Relaxed point defects in Sc6Pd16Ge7 (Fm-3m)

Each is one defect in a periodic cell, named by the atoms that it adds and removes. Nearby atoms may have rearranged, and its site needn't be the most stable one. Unless it was free, the lattice is the bulk crystal's, which may come from another functional.

One interstitial C atom (CGe14Pd32Sc12), relaxed in r2SCAN with the lattice free:
59
Lattice="-6.163 0 6.163 6.163 0 6.163 0 12.3454 0" pbc="T T T"
Sc 0.002 2.667 0.021
Ge 0.002 6.146 0.021
Sc 0.002 9.625 0.021
Pd -1.442 4.706 1.466
Pd 1.447 4.706 1.466
Pd -1.442 7.585 1.466
Pd 1.447 7.585 1.466
Pd -1.974 1.945 1.998
Pd 1.979 1.945 1.998
Pd -1.974 10.346 1.998
Pd 1.979 10.346 1.998
Sc 0.002 12.318 2.724
Ge 0.002 3.092 3.084
Ge -3.079 6.146 3.102
Ge 3.084 6.146 3.102
Ge 0.002 9.199 3.084
Ge -3.079 12.318 3.103
Ge 3.084 12.318 3.102
Sc 0.002 6.146 3.842
Pd -4.184 1.945 4.207
Pd 4.189 1.945 4.207
Pd -2.029 4.106 4.153
Pd 2.034 4.106 4.153
Pd -2.029 8.186 4.153
Pd 2.034 8.186 4.153
Pd -4.184 10.346 4.207
Pd 4.189 10.346 4.207
Pd -1.44 1.432 4.742
Pd 1.445 1.432 4.742
Pd -4.716 4.706 4.739
Pd 4.721 4.706 4.739
Pd -4.716 7.585 4.739
Pd 4.721 7.585 4.739
Pd -1.44 10.86 4.742
Pd 1.445 10.86 4.742
Ge -3.098 3.092 6.184
Ge 3.103 3.092 6.184
Sc 0.002 3.822 6.184
Sc -2.34 6.146 6.184
C 0.002 6.146 6.184
Sc 2.345 6.146 6.184
Sc 0.002 8.47 6.184
Ge -3.098 9.199 6.184
Ge 3.103 9.199 6.184
Sc -3.457 12.318 6.184
Ge 0.002 12.318 6.184
Sc 3.462 12.318 6.184
Pd -1.44 1.432 7.626
Pd 1.445 1.432 7.626
Pd -1.44 10.86 7.626
Pd 1.445 10.86 7.626
Pd -2.029 4.106 8.215
Pd 2.034 4.106 8.215
Pd -2.029 8.186 8.215
Pd 2.034 8.186 8.215
Sc 0.002 6.146 8.526
Ge 0.002 3.092 9.284
Ge 0.002 9.199 9.284
Sc 0.002 12.318 9.644
